Relaxed crystal structures

TiNb3C3 (Pm-3m), relaxed in r2SCAN:
{"group": "Pm-3m", "cell": {"a": 4.41}, "sites": [["Ti", "1b", 0.5, 0.5, 0.5], ["Nb", "3d", 0.5, 0, 0], ["C", "3c", 0, 0.5, 0.5]]}
